Relaxed structures from a DFT study of Al on Mo's site at the top of the slip by 1/2[1-11] on (110) in Mo (Im-3m)

They can include metastable forms and reference structures, such as a clean host or a free molecule. Learned potentials proposed many of the starting structures, and made any amorphous part.

A guest at one site (AlMo119), relaxed in r2SCAN with the slip held:
120
Lattice="7.2765 -5.1453 0 1.8191 10.2905 0 0.4548 -1.2863 22.4573" pbc="T T T"
Mo 5.457 -3.859 1.026
Mo 1.819 -1.285 1.026
Mo 4.548 -1.288 1.028
Mo 7.277 -1.287 1.025
Mo 0.909 1.286 1.029
Mo 3.638 1.286 1.027
Mo 6.366 1.286 1.03
Mo 2.729 3.859 1.026
Mo 5.458 3.859 1.024
Mo 8.187 3.859 1.027
Mo 1.819 6.432 1.022
Mo 4.548 6.431 1.032
Mo 7.278 -5.146 3.256
Mo 3.639 -2.571 3.255
Mo 6.364 -2.571 3.259
Mo 2.731 -0.002 3.259
Mo 5.457 -0.001 3.254
Mo 8.187 -0.002 3.259
Mo 1.818 2.574 3.256
Mo 4.545 2.572 3.259
Mo 7.276 2.571 3.252
Mo 3.638 5.148 3.253
Mo 6.37 5.144 3.259
Mo 2.727 7.719 3.26
Mo 5.456 -3.858 5.483
Mo 1.825 -1.29 5.484
Mo 4.548 -1.286 5.508
Mo 7.271 -1.283 5.484
Mo 0.91 1.286 5.476
Mo 3.64 1.285 5.483
Mo 6.366 1.289 5.486
Mo 2.728 3.86 5.487
Mo 5.457 3.858 5.489
Mo 8.186 3.859 5.487
Mo 1.819 6.432 5.487
Mo 4.549 6.43 5.486
Mo 7.272 -5.167 7.686
Mo 3.646 -2.579 7.707
Mo 6.392 -2.592 7.736
Mo 2.705 0.02 7.735
Mo 5.451 0.005 7.706
Mo 8.177 0.008 7.709
Mo 1.823 2.592 7.686
Mo 4.554 2.572 7.709
Mo 7.275 2.568 7.712
Mo 6.36 5.148 7.709
Mo 3.639 5.151 7.711
Mo 2.737 7.71 7.71
Mo 1.843 -1.333 9.931
Mo 4.548 -1.286 9.914
Mo 7.252 -1.24 9.931
Al 0.912 1.288 9.874
Mo 3.648 1.284 9.947
Mo 6.388 1.3 9.931
Mo 2.694 3.828 9.927
Mo 5.457 3.861 9.931
Mo 8.219 3.89 9.927
Mo 1.819 6.431 9.946
Mo 4.525 6.419 9.932
Mo 5.45 -3.86 9.95
Mo 6.835 -3.823 12.283
Mo 2.258 1.256 12.283
Mo 3.183 -1.274 12.351
Mo 5.911 -1.297 12.351
Mo 5.002 1.299 12.362
Mo 7.717 1.271 12.363
Mo 1.38 3.892 12.375
Mo 4.094 3.852 12.351
Mo 6.824 3.861 12.354
Mo 3.197 6.446 12.363
Mo 5.914 6.417 12.361
Mo 2.257 8.972 12.374
Mo 5.013 -2.58 14.561
Mo 7.734 -2.579 14.559
Mo 1.362 0.006 14.562
Mo 4.082 0.007 14.559
Mo 6.818 0.001 14.583
Mo 3.179 2.575 14.569
Mo 5.912 2.575 14.575
Mo 8.641 2.571 14.576
Mo 2.275 5.147 14.575
Mo 5.002 5.143 14.576
Mo 7.735 5.142 14.568
Mo 4.097 7.718 14.58
Mo 6.824 -3.857 16.791
Mo 3.187 -1.285 16.791
Mo 5.907 -1.288 16.788
Mo 2.272 1.286 16.789
Mo 5 1.288 16.797
Mo 7.731 1.284 16.797
Mo 1.366 3.857 16.792
Mo 4.093 3.859 16.796
Mo 6.824 3.859 16.797
Mo 3.184 6.433 16.798
Mo 5.914 6.429 16.795
Mo 2.273 9.007 16.792
Mo 5.004 -2.572 19.025
Mo 7.73 -2.573 19.022
Mo 1.365 0 19.024
Mo 4.092 -0.001 19.023
Mo 6.824 -0.002 19.023
Mo 3.183 2.574 19.027
Mo 5.911 2.572 19.024
Mo 8.64 2.572 19.028
Mo 2.275 5.145 19.027
Mo 5.005 5.146 19.027
Mo 7.732 5.146 19.024
Mo 4.091 7.719 19.022
Mo 6.822 -3.859 21.254
Mo 3.184 -1.287 21.255
Mo 5.912 -1.286 21.252
Mo 2.274 1.286 21.253
Mo 5.004 1.286 21.254
Mo 7.73 1.288 21.252
Mo 1.364 3.859 21.255
Mo 4.092 3.858 21.254
Mo 6.821 3.859 21.257
Mo 3.186 6.431 21.256
Mo 5.911 6.432 21.252
Mo 2.274 9.005 21.252

A guest at one site (AlMo119), relaxed in r2SCAN with the slip held:
120
Lattice="7.2765 -5.1453 0 1.8191 10.2905 0 0.4548 -1.2863 22.4573" pbc="T T T"
Mo 5.455 -3.858 1.03
Mo 1.822 -1.287 1.029
Mo 4.547 -1.289 1.026
Mo 7.279 -1.289 1.029
Mo 0.909 1.286 1.029
Mo 3.635 1.287 1.03
Mo 6.365 1.284 1.024
Mo 2.73 3.861 1.023
Mo 5.461 3.858 1.029
Mo 8.186 3.859 1.029
Mo 1.817 6.435 1.031
Mo 4.548 6.434 1.025
Mo 7.277 -5.146 3.249
Mo 3.638 -2.572 3.274
Mo 6.363 -2.571 3.252
Mo 2.73 -0.003 3.252
Mo 5.46 0.001 3.256
Mo 8.185 0 3.258
Mo 1.818 2.571 3.261
Mo 4.547 2.573 3.258
Mo 7.277 2.575 3.26
Mo 3.638 5.144 3.255
Mo 6.365 5.148 3.252
Mo 2.732 7.716 3.252
Mo 5.48 -3.875 5.514
Mo 1.797 -1.271 5.515
Mo 4.546 -1.287 5.478
Mo 7.27 -1.278 5.483
Mo 0.92 1.3 5.456
Mo 3.649 1.282 5.482
Mo 6.362 1.28 5.485
Mo 8.176 3.845 5.457
Mo 2.733 3.865 5.485
Mo 5.447 3.864 5.483
Mo 1.825 6.422 5.482
Mo 4.549 6.433 5.479
Al 7.277 -5.145 7.7
Mo 3.638 -2.574 7.704
Mo 6.35 -2.537 7.704
Mo 2.757 0.001 7.705
Mo 5.463 0.007 7.708
Mo 8.186 0 7.708
Mo 1.799 2.551 7.699
Mo 4.548 2.573 7.705
Mo 7.297 2.594 7.697
Mo 3.632 5.138 7.709
Mo 6.34 5.145 7.704
Mo 2.744 7.683 7.705
Mo 5.49 -3.9 9.869
Mo 4.534 -1.295 9.945
Mo 7.269 -1.278 9.923
Mo 1.784 -1.249 9.87
Mo 3.648 1.277 9.923
Mo 6.359 1.286 9.924
Mo 2.739 3.862 9.927
Mo 5.447 3.864 9.926
Mo 1.824 6.423 9.923
Mo 4.562 6.438 9.945
Mo 0.911 1.32 9.957
Mo 8.188 3.834 9.958
Mo 3.17 -1.298 12.335
Mo 7.735 1.291 12.347
Mo 1.36 3.852 12.346
Mo 5.928 6.447 12.337
Mo 6.815 -3.864 12.351
Mo 5.917 -1.274 12.36
Mo 2.272 1.296 12.359
Mo 4.998 1.28 12.351
Mo 6.824 3.848 12.359
Mo 4.099 3.866 12.356
Mo 3.179 6.421 12.358
Mo 2.277 9.007 12.357
Mo 5 -2.572 14.568
Mo 7.73 -2.573 14.575
Mo 1.367 -0.003 14.57
Mo 4.092 0.001 14.575
Mo 6.824 0.001 14.574
Mo 3.182 2.571 14.573
Mo 5.914 2.573 14.575
Mo 8.644 2.574 14.575
Mo 2.271 5.144 14.576
Mo 5.002 5.144 14.573
Mo 7.729 5.15 14.574
Mo 4.096 7.716 14.571
Mo 6.821 -3.86 16.794
Mo 3.183 -1.287 16.794
Mo 5.913 -1.286 16.797
Mo 2.274 1.288 16.798
Mo 5.002 1.286 16.795
Mo 7.731 1.286 16.799
Mo 1.365 3.857 16.796
Mo 4.095 3.859 16.798
Mo 6.821 3.858 16.794
Mo 3.183 6.431 16.795
Mo 5.912 6.434 16.797
Mo 2.275 9.005 16.796
Mo 5.003 -2.573 19.025
Mo 7.731 -2.571 19.029
Mo 1.364 -0.002 19.026
Mo 4.095 0.001 19.028
Mo 6.822 0 19.024
Mo 3.183 2.571 19.026
Mo 5.912 2.574 19.03
Mo 8.639 2.572 19.026
Mo 2.275 5.144 19.029
Mo 5.002 5.144 19.025
Mo 7.732 5.147 19.027
Mo 4.093 7.719 19.028
Mo 1.363 3.859 21.249
Mo 6.822 -3.86 21.255
Mo 3.183 -1.287 21.255
Mo 5.913 -1.286 21.259
Mo 2.275 1.287 21.254
Mo 5.003 1.285 21.25
Mo 7.732 1.287 21.255
Mo 4.093 3.86 21.26
Mo 6.821 3.859 21.255
Mo 3.182 6.431 21.254
Mo 5.913 6.433 21.256
Mo 2.274 9.006 21.256

A guest at one site (AlMo119), relaxed in r2SCAN with the slip held:
120
Lattice="7.2765 -5.1453 0 1.8191 10.2905 0 0.4548 -1.2863 22.4573" pbc="T T T"
Mo 5.454 -3.857 1.024
Mo 1.823 -1.287 1.024
Mo 4.547 -1.286 1.048
Mo 7.272 -1.286 1.024
Mo 0.911 1.286 1.021
Mo 3.641 1.284 1.024
Mo 6.369 1.288 1.028
Mo 2.727 3.856 1.032
Mo 5.457 3.859 1.028
Mo 8.188 3.862 1.033
Mo 1.819 6.432 1.03
Mo 4.547 6.43 1.028
Mo 7.264 -5.16 3.228
Mo 3.638 -2.571 3.248
Mo 5.458 -0.002 3.248
Mo 1.829 2.588 3.229
Mo 6.395 -2.591 3.284
Mo 2.702 0.017 3.285
Mo 8.181 0.008 3.256
Mo 4.557 2.57 3.255
Mo 7.27 2.567 3.257
Mo 6.358 5.148 3.255
Mo 3.644 5.152 3.257
Mo 2.734 7.711 3.256
Mo 5.425 -3.856 5.481
Mo 1.832 -1.314 5.482
Mo 4.549 -1.286 5.483
Mo 7.263 -1.258 5.484
Al 0.909 1.286 5.48
Mo 3.671 1.283 5.481
Mo 6.373 1.294 5.481
Mo 2.711 3.833 5.482
Mo 5.457 3.859 5.485
Mo 8.205 3.884 5.483
Mo 1.819 6.432 5.481
Mo 4.542 6.424 5.481
Mo 7.266 -5.154 7.732
Mo 3.637 -2.571 7.71
Mo 6.395 -2.598 7.671
Mo 2.702 0.024 7.671
Mo 5.457 -0.001 7.71
Mo 8.179 0.007 7.702
Mo 1.83 2.582 7.732
Mo 4.56 2.568 7.703
Mo 7.273 2.567 7.7
Mo 3.641 5.151 7.701
Mo 6.355 5.15 7.703
Mo 2.736 7.71 7.702
Mo 5.453 -3.852 9.939
Mo 1.825 -1.282 9.926
Mo 4.549 -1.288 9.886
Mo 7.27 -1.29 9.927
Mo 0.91 1.283 9.943
Mo 3.645 1.278 9.94
Mo 6.368 1.282 9.927
Mo 2.73 3.859 9.906
Mo 5.456 3.861 9.915
Mo 8.184 3.863 9.904
Mo 1.818 6.433 9.921
Mo 4.548 6.435 9.927
Mo 3.19 -1.282 12.349
Mo 5.903 -1.29 12.347
Mo 1.363 3.861 12.343
Mo 4.092 3.851 12.342
Mo 6.827 3.864 12.344
Mo 2.276 9.003 12.343
Mo 6.82 -3.857 12.366
Mo 2.275 1.289 12.361
Mo 5.005 1.295 12.365
Mo 7.731 1.282 12.354
Mo 3.184 6.434 12.355
Mo 5.909 6.423 12.364
Mo 5.001 -2.57 14.576
Mo 7.731 -2.573 14.573
Mo 1.365 -0.001 14.576
Mo 4.093 -0.002 14.574
Mo 6.823 -0.003 14.575
Mo 3.182 2.576 14.578
Mo 5.913 2.573 14.572
Mo 8.639 2.573 14.574
Mo 2.276 5.144 14.572
Mo 5.003 5.146 14.575
Mo 7.733 5.143 14.573
Mo 4.091 7.721 14.571
Mo 6.821 -3.858 16.798
Mo 3.183 -1.286 16.798
Mo 5.912 -1.286 16.796
Mo 2.274 1.286 16.797
Mo 5.005 1.286 16.798
Mo 7.733 1.287 16.793
Mo 1.364 3.86 16.8
Mo 4.093 3.857 16.794
Mo 6.821 3.86 16.8
Mo 3.184 6.431 16.798
Mo 5.91 6.431 16.795
Mo 2.274 9.004 16.796
Mo 5.003 -2.572 19.03
Mo 7.732 -2.572 19.028
Mo 1.363 0 19.029
Mo 4.093 -0.001 19.028
Mo 6.822 0 19.032
Mo 3.185 2.572 19.027
Mo 5.912 2.573 19.022
Mo 8.641 2.573 19.028
Mo 2.274 5.146 19.021
Mo 5.002 5.146 19.032
Mo 7.731 5.145 19.027
Mo 4.092 7.718 19.028
Mo 6.821 -3.858 21.259
Mo 3.186 -1.287 21.258
Mo 5.911 -1.289 21.253
Mo 2.274 1.287 21.258
Mo 5 1.287 21.259
Mo 7.73 1.284 21.251
Mo 1.367 3.856 21.259
Mo 4.094 3.861 21.252
Mo 6.825 3.858 21.258
Mo 3.182 6.434 21.26
Mo 5.912 6.434 21.253
Mo 2.273 9.004 21.258

A guest at one site (AlMo119), relaxed in r2SCAN with the slip held:
120
Lattice="7.2765 -5.1453 0 1.8191 10.2905 0 0.4548 -1.2863 22.4573" pbc="T T T"
Mo 4.547 -1.288 1.021
Mo 7.271 -1.279 1.028
Mo 0.92 1.301 1
Mo 3.647 1.284 1.027
Mo 6.361 1.28 1.028
Mo 8.177 3.845 1.001
Mo 2.734 3.866 1.028
Mo 5.449 3.861 1.027
Mo 1.824 6.424 1.027
Mo 4.548 6.434 1.021
Mo 5.483 -3.878 1.057
Mo 1.794 -1.269 1.058
Al 7.276 -5.145 3.256
Mo 3.638 -2.573 3.254
Mo 6.355 -2.546 3.254
Mo 2.761 -0.003 3.251
Mo 5.463 0.008 3.254
Mo 8.186 0 3.252
Mo 1.801 2.546 3.254
Mo 4.548 2.573 3.254
Mo 7.295 2.599 3.253
Mo 3.633 5.137 3.254
Mo 6.335 5.149 3.25
Mo 2.742 7.691 3.254
Mo 5.484 -3.877 5.451
Mo 1.793 -1.268 5.451
Mo 4.549 -1.289 5.487
Mo 7.27 -1.279 5.48
Mo 0.922 1.301 5.506
Mo 3.647 1.284 5.481
Mo 6.362 1.28 5.48
Mo 8.174 3.844 5.505
Mo 2.734 3.866 5.48
Mo 5.449 3.861 5.481
Mo 1.825 6.424 5.48
Mo 4.547 6.433 5.487
Mo 7.277 -5.145 7.708
Mo 3.639 -2.573 7.682
Mo 6.364 -2.572 7.707
Mo 2.733 -0.004 7.707
Mo 5.456 0 7.701
Mo 8.185 0.001 7.702
Mo 1.818 2.572 7.697
Mo 4.548 2.573 7.703
Mo 7.278 2.573 7.697
Mo 3.638 5.144 7.701
Mo 6.363 5.15 7.706
Mo 2.732 7.717 7.706
Mo 5.455 -3.857 9.918
Mo 1.821 -1.291 9.917
Mo 4.549 -1.291 9.929
Mo 7.279 -1.287 9.918
Mo 0.908 1.29 9.92
Mo 3.632 1.291 9.92
Mo 6.365 1.288 9.935
Mo 2.731 3.862 9.933
Mo 5.463 3.853 9.918
Mo 8.188 3.855 9.918
Mo 1.817 6.433 9.919
Mo 4.548 6.434 9.927
Mo 6.824 -3.86 12.35
Mo 6.817 3.862 12.349
Mo 3.18 -1.289 12.351
Mo 5.915 -1.283 12.353
Mo 2.279 1.284 12.356
Mo 5.005 1.277 12.355
Mo 7.733 1.289 12.364
Mo 1.364 3.853 12.357
Mo 4.092 3.865 12.358
Mo 3.18 6.429 12.35
Mo 5.913 6.437 12.353
Mo 2.271 9.008 12.352
Mo 5.003 -2.573 14.573
Mo 7.732 -2.572 14.578
Mo 1.364 -0.002 14.574
Mo 4.095 -0.001 14.578
Mo 6.823 0 14.573
Mo 3.184 2.571 14.574
Mo 5.91 2.575 14.58
Mo 8.639 2.573 14.573
Mo 2.275 5.145 14.58
Mo 5.003 5.145 14.573
Mo 7.731 5.147 14.575
Mo 4.092 7.718 14.576
Mo 6.821 -3.86 16.797
Mo 3.183 -1.287 16.798
Mo 5.913 -1.286 16.803
Mo 2.274 1.287 16.798
Mo 5.003 1.284 16.792
Mo 7.732 1.287 16.799
Mo 1.365 3.857 16.792
Mo 4.093 3.861 16.803
Mo 6.821 3.858 16.796
Mo 3.182 6.432 16.796
Mo 5.912 6.433 16.8
Mo 2.274 9.005 16.799
Mo 5.001 -2.576 19.026
Mo 7.733 -2.575 19.032
Mo 1.364 -0.001 19.031
Mo 4.09 0.001 19.032
Mo 6.82 -0.002 19.024
Mo 3.184 2.575 19.024
Mo 5.915 2.573 19.032
Mo 8.64 2.573 19.03
Mo 2.273 5.149 19.032
Mo 5.003 5.147 19.026
Mo 7.73 5.146 19.031
Mo 4.096 7.717 19.03
Mo 2.274 9.005 21.25
Mo 6.817 -3.858 21.253
Mo 3.186 -1.29 21.252
Mo 5.914 -1.285 21.258
Mo 2.273 1.285 21.261
Mo 5.002 1.286 21.257
Mo 7.733 1.288 21.261
Mo 1.364 3.859 21.258
Mo 4.092 3.858 21.257
Mo 6.819 3.862 21.252
Mo 3.187 6.43 21.253
Mo 5.912 6.431 21.276

A guest at one site (AlMo119), relaxed in r2SCAN with the slip held:
120
Lattice="7.2765 -5.1453 0 1.8191 10.2905 0 0.4548 -1.2863 22.4573" pbc="T T T"
Mo 5.426 -3.857 1.025
Mo 1.832 -1.314 1.025
Mo 4.548 -1.286 1.026
Mo 7.262 -1.257 1.027
Al 0.91 1.287 1.022
Mo 3.67 1.284 1.024
Mo 6.371 1.293 1.025
Mo 2.71 3.833 1.026
Mo 5.457 3.859 1.026
Mo 8.206 3.884 1.026
Mo 1.819 6.431 1.024
Mo 4.544 6.424 1.025
Mo 6.394 -2.59 3.222
Mo 2.701 0.017 3.222
Mo 7.265 -5.16 3.276
Mo 3.639 -2.571 3.258
Mo 5.456 -0.002 3.258
Mo 8.18 0.008 3.251
Mo 1.83 2.587 3.275
Mo 4.557 2.57 3.251
Mo 7.272 2.565 3.25
Mo 6.358 5.148 3.252
Mo 3.643 5.153 3.25
Mo 2.735 7.71 3.25
Mo 5.455 -3.856 5.484
Mo 1.822 -1.287 5.484
Mo 4.548 -1.286 5.462
Mo 7.274 -1.285 5.484
Mo 0.909 1.286 5.487
Mo 3.64 1.284 5.484
Mo 6.368 1.288 5.48
Mo 2.726 3.857 5.475
Mo 5.458 3.859 5.479
Mo 8.189 3.86 5.475
Mo 1.819 6.432 5.479
Mo 4.547 6.429 5.48
Mo 7.277 -5.146 7.701
Mo 3.638 -2.57 7.704
Mo 6.365 -2.572 7.701
Mo 2.73 0 7.7
Mo 5.457 -0.002 7.705
Mo 8.188 -0.004 7.699
Mo 1.819 2.573 7.702
Mo 4.543 2.575 7.698
Mo 7.275 2.571 7.708
Mo 3.64 5.147 7.709
Mo 6.372 5.143 7.699
Mo 2.727 7.719 7.699
Mo 5.458 -3.858 9.921
Mo 1.819 -1.287 9.924
Mo 4.547 -1.287 9.92
Mo 7.278 -1.281 9.924
Mo 0.907 1.284 9.923
Mo 3.639 1.288 9.924
Mo 6.365 1.289 9.915
Mo 2.728 3.855 9.927
Mo 5.459 3.861 9.934
Mo 8.185 3.857 9.927
Mo 1.819 6.434 9.934
Mo 4.55 6.426 9.917
Mo 5.91 6.43 12.349
Mo 6.822 -3.858 12.354
Mo 3.184 -1.287 12.354
Mo 5.913 -1.288 12.352
Mo 2.274 1.288 12.354
Mo 5.005 1.286 12.354
Mo 7.734 1.283 12.353
Mo 1.364 3.859 12.361
Mo 4.091 3.859 12.355
Mo 6.822 3.86 12.363
Mo 3.182 6.433 12.361
Mo 2.273 9.007 12.355
Mo 5.003 -2.573 14.578
Mo 7.731 -2.573 14.577
Mo 1.364 0 14.577
Mo 4.093 0 14.574
Mo 6.821 0.001 14.581
Mo 3.183 2.572 14.576
Mo 5.913 2.572 14.57
Mo 8.641 2.573 14.579
Mo 2.275 5.146 14.571
Mo 5.003 5.145 14.582
Mo 7.731 5.145 14.576
Mo 4.094 7.718 14.575
Mo 6.82 -3.859 16.801
Mo 3.186 -1.287 16.801
Mo 5.911 -1.288 16.796
Mo 2.274 1.286 16.8
Mo 5 1.287 16.802
Mo 7.73 1.284 16.794
Mo 1.365 3.856 16.802
Mo 4.094 3.861 16.794
Mo 6.824 3.858 16.802
Mo 3.183 6.434 16.803
Mo 5.913 6.434 16.796
Mo 2.274 9.004 16.8
Mo 5.003 -2.573 19.048
Mo 7.727 -2.571 19.026
Mo 1.365 0 19.023
Mo 4.095 -0.004 19.025
Mo 6.823 0.003 19.03
Mo 3.18 2.57 19.033
Mo 5.912 2.572 19.029
Mo 8.644 2.575 19.034
Mo 2.273 5.145 19.031
Mo 5.002 5.143 19.03
Mo 7.729 5.149 19.025
Mo 4.096 7.716 19.026
Mo 5.911 -1.288 21.249
Mo 2.284 1.302 21.23
Mo 5.912 6.433 21.249
Mo 2.262 8.988 21.229
Mo 6.848 -3.876 21.285
Mo 3.158 -1.269 21.284
Mo 5.011 1.285 21.255
Mo 7.725 1.279 21.258
Mo 1.359 3.867 21.257
Mo 4.099 3.866 21.257
Mo 6.814 3.861 21.256
Mo 3.19 6.424 21.256
